Relaxed structures from a DFT study of CH3C(CH)CH3 adsorbed on Al/Co-terminated CoAl(110)

They can include metastable forms and reference structures, such as a clean host or a free molecule. Learned potentials proposed many of the starting structures, and made any amorphous part.

A slab (Al32C4Co32H7), relaxed in rev-vdW-DF2 with the first 32 atoms held:
75
Lattice="9.8332 0 0 -3.2777 9.2708 0 0 0 22.5" pbc="T T F"
Al 0 0 6
Co 2.458 0 6
Al 4.917 0 6
Co 7.375 0 6
Co -0.819 2.318 6
Al 1.639 2.318 6
Co 4.097 2.318 6
Al 6.555 2.318 6
Al -1.639 4.635 6
Co 0.819 4.635 6
Al 3.278 4.635 6
Co 5.736 4.635 6
Co -2.458 6.953 6
Al 0 6.953 6
Co 2.458 6.953 6
Al 4.917 6.953 6
Co 0.819 1.159 8.007
Al 3.278 1.159 8.007
Co 5.736 1.159 8.007
Al 8.194 1.159 8.007
Al 0 3.477 8.007
Co 2.458 3.477 8.007
Al 4.917 3.477 8.007
Co 7.375 3.477 8.007
Co -0.819 5.794 8.007
Al 1.639 5.794 8.007
Co 4.097 5.794 8.007
Al 6.555 5.794 8.007
Al -1.639 8.112 8.007
Co 0.819 8.112 8.007
Al 3.278 8.112 8.007
Co 5.736 8.112 8.007
Al 0 0.003 10.04
Co 2.448 0.008 10.01
Co -0.801 2.323 10.015
Al 1.648 2.322 10.004
Co 4.101 2.323 9.997
Al 6.56 2.317 10
Co 0.815 4.625 10.004
Al 3.274 4.626 10.039
Co 5.728 4.635 10
Al 8.182 4.643 10.021
Co 2.463 6.943 9.996
Al 4.915 6.948 10.016
Al -0.001 6.952 9.999
Co 7.368 6.961 9.998
Al 1.65 9.262 10.02
Co 4.106 9.266 9.996
Co 5.786 1.172 11.935
Co 7.345 3.447 11.931
Co -0.803 5.831 11.928
Co 0.818 8.061 11.932
Co 5.725 8.085 11.949
Co 0.902 1.213 12.017
Co 2.419 3.34 12.028
Co 4.107 5.796 11.954
Al 3.39 1.094 12.091
Al 8.226 1.154 12.106
Al 1.653 5.749 12.109
Al 6.576 5.774 12.137
Al -1.64 8.123 12.136
Al 3.265 8.111 12.137
Al -0.084 3.546 12.161
Al 4.891 3.469 12.156
C 1.34 2.581 13.473
H 1.145 1.355 13.589
C 0.907 3.036 14.704
H 2.089 4.849 14.664
H -0.268 1.258 15.136
C 1.342 4.345 15.291
H 0.48 5.018 15.443
C 0.012 2.217 15.593
H -0.913 2.775 15.818
H 1.79 4.175 16.286
H 0.504 2.018 16.561

A slab (Al32C4Co32H7), relaxed in rev-vdW-DF2 with the first 32 atoms held:
75
Lattice="9.8332 0 0 -3.2777 9.2708 0 0 0 22.5" pbc="T T F"
Al 0 0 6
Co 2.458 0 6
Al 4.917 0 6
Co 7.375 0 6
Co -0.819 2.318 6
Al 1.639 2.318 6
Co 4.097 2.318 6
Al 6.555 2.318 6
Al -1.639 4.635 6
Co 0.819 4.635 6
Al 3.278 4.635 6
Co 5.736 4.635 6
Co -2.458 6.953 6
Al 0 6.953 6
Co 2.458 6.953 6
Al 4.917 6.953 6
Co 0.819 1.159 8.007
Al 3.278 1.159 8.007
Co 5.736 1.159 8.007
Al 8.194 1.159 8.007
Al 0 3.477 8.007
Co 2.458 3.477 8.007
Al 4.917 3.477 8.007
Co 7.375 3.477 8.007
Co -0.819 5.794 8.007
Al 1.639 5.794 8.007
Co 4.097 5.794 8.007
Al 6.555 5.794 8.007
Al -1.639 8.112 8.007
Co 0.819 8.112 8.007
Al 3.278 8.112 8.007
Co 5.736 8.112 8.007
Al 0.003 0.006 10.039
Co 2.456 0.007 10.003
Co 7.386 0 9.999
Al 1.633 2.319 10.036
Co 4.081 2.32 10.004
Al 6.555 2.318 9.995
Co 9.015 2.308 9.993
Co 0.832 4.631 10.007
Co 5.724 4.639 9.993
Al 8.181 4.646 10.012
Co 2.466 6.94 9.996
Co -2.463 6.966 9.997
Al 0.001 6.957 9.995
Al 4.917 6.955 10.019
Al 1.656 9.258 10.014
Al 3.271 4.622 10.064
Co 5.777 1.187 11.922
Co 7.332 3.461 11.923
Co -0.812 5.847 11.918
Co 0.804 8.07 11.924
Al -0.093 3.534 12.038
Co 4.11 5.818 11.96
Co 5.729 8.11 11.957
Al 3.372 1.1 12.056
Co 0.841 1.259 12.061
Co 2.384 3.401 12.143
Al 4.896 3.484 12.099
Al 1.649 5.779 12.133
Al 6.573 5.792 12.131
Al 3.258 8.129 12.134
Al -1.65 8.151 12.143
Al 8.219 1.166 12.157
C 1.984 1.919 13.495
H 2.778 1.259 13.961
C 1.968 3.164 14.225
H -0.229 3.382 14.334
H 4.082 2.996 14.777
C 0.695 3.705 14.845
H 0.681 4.804 14.911
C 3.152 3.464 15.133
H 3.325 4.549 15.21
H 0.618 3.309 15.876
H 2.949 3.088 16.154

A slab (Al32C4Co32H7), relaxed in rev-vdW-DF2 with the first 32 atoms held:
75
Lattice="9.8332 0 0 -3.2777 9.2708 0 0 0 22.5" pbc="T T F"
Al 0 0 6
Co 2.458 0 6
Al 4.917 0 6
Co 7.375 0 6
Co -0.819 2.318 6
Al 1.639 2.318 6
Co 4.097 2.318 6
Al 6.555 2.318 6
Al -1.639 4.635 6
Co 0.819 4.635 6
Al 3.278 4.635 6
Co 5.736 4.635 6
Co -2.458 6.953 6
Al 0 6.953 6
Co 2.458 6.953 6
Al 4.917 6.953 6
Co 0.819 1.159 8.007
Al 3.278 1.159 8.007
Co 5.736 1.159 8.007
Al 8.194 1.159 8.007
Al 0 3.477 8.007
Co 2.458 3.477 8.007
Al 4.917 3.477 8.007
Co 7.375 3.477 8.007
Co -0.819 5.794 8.007
Al 1.639 5.794 8.007
Co 4.097 5.794 8.007
Al 6.555 5.794 8.007
Al -1.639 8.112 8.007
Co 0.819 8.112 8.007
Al 3.278 8.112 8.007
Co 5.736 8.112 8.007
Al 0.008 0.007 10.026
Co 2.457 0.008 10
Co 7.402 0.005 10.036
Co 4.091 2.318 9.994
Al 6.547 2.322 10.02
Co 9.014 2.293 10.025
Al -1.636 4.632 9.992
Co 0.829 4.627 9.988
Al 3.282 4.632 10.014
Co 5.734 4.641 9.994
Al 0.013 6.944 10.009
Co 2.468 6.947 9.992
Al 4.919 6.953 10.036
Co 7.365 6.956 9.998
Al 1.646 9.269 9.995
Al 1.637 2.307 10.051
Co 5.696 1.129 11.924
Co 7.394 3.522 11.92
Co -0.81 5.75 11.921
Co 4.092 5.773 11.949
Co 0.86 8.119 11.922
Co 2.483 3.494 11.951
Co 5.843 8.121 12.03
Co 0.858 1.052 12.105
Al 3.281 1.156 12.135
Al 0.021 3.458 12.066
Al 4.943 3.461 12.133
Al 1.634 5.797 12.139
Al 6.564 5.795 12.131
Al -1.533 8.037 12.052
Al 3.289 8.101 12.097
Al 8.072 1.24 12.215
C 9.362 0.306 13.422
H 5.937 8.404 13.668
C 0.514 0.842 14.292
H -0.456 2.79 14.522
H -1.74 8.199 14.63
C 0.309 2.162 15.004
H 1.246 2.734 15.08
C -1.861 9.194 15.089
H 2.421 0.354 15.226
H -0.04 1.962 16.035
H -2.292 9.045 16.097

A slab (Al32C4Co32H7), relaxed in rev-vdW-DF2 with the first 32 atoms held:
75
Lattice="9.8332 0 0 -3.2777 9.2708 0 0 0 22.5" pbc="T T F"
Al 0 0 6
Co 2.458 0 6
Al 4.917 0 6
Co 7.375 0 6
Co -0.819 2.318 6
Al 1.639 2.318 6
Co 4.097 2.318 6
Al 6.555 2.318 6
Al -1.639 4.635 6
Co 0.819 4.635 6
Al 3.278 4.635 6
Co 5.736 4.635 6
Co -2.458 6.953 6
Al 0 6.953 6
Co 2.458 6.953 6
Al 4.917 6.953 6
Co 0.819 1.159 8.007
Al 3.278 1.159 8.007
Co 5.736 1.159 8.007
Al 8.194 1.159 8.007
Al 0 3.477 8.007
Co 2.458 3.477 8.007
Al 4.917 3.477 8.007
Co 7.375 3.477 8.007
Co -0.819 5.794 8.007
Al 1.639 5.794 8.007
Co 4.097 5.794 8.007
Al 6.555 5.794 8.007
Al -1.639 8.112 8.007
Co 0.819 8.112 8.007
Al 3.278 8.112 8.007
Co 5.736 8.112 8.007
Co 2.449 0.008 9.988
Al 4.914 0.003 9.992
Al 9.829 0.003 10.014
Co -0.813 2.317 9.994
Co 4.097 2.343 10.025
Al 6.564 2.313 10.02
Co 0.821 4.627 10
Al 3.27 4.629 10.026
Co 5.709 4.631 10.036
Al 8.187 4.637 9.995
Al -0.013 6.963 10.009
Co 2.468 6.95 9.998
Al 4.914 6.953 10.036
Co 7.366 6.959 9.992
Co 4.1 9.265 9.994
Al 1.64 2.328 10.051
Co 5.717 1.114 11.92
Co 7.415 3.506 11.924
Co -0.86 5.787 11.922
Co 5.741 8.134 11.949
Co 0.81 8.156 11.921
Co 0.794 1.142 11.951
Co 3.99 5.785 12.03
Al 3.256 1.178 12.066
Al 8.168 1.174 12.133
Al -0.003 3.48 12.135
Co 2.42 3.583 12.104
Al 6.544 5.805 12.097
Al 1.533 5.87 12.052
Al -1.634 8.109 12.139
Al 3.269 8.111 12.131
Al 5.04 3.395 12.214
C 3.749 4.329 13.422
H 3.893 5.502 13.669
C 2.766 3.79 14.292
H 3.744 1.845 14.52
H 1.736 5.7 14.633
C 2.976 2.47 15.003
H 2.041 1.893 15.078
C 1.861 4.705 15.09
H 0.858 4.271 15.228
H 3.324 2.67 16.034
H 2.292 4.853 16.098
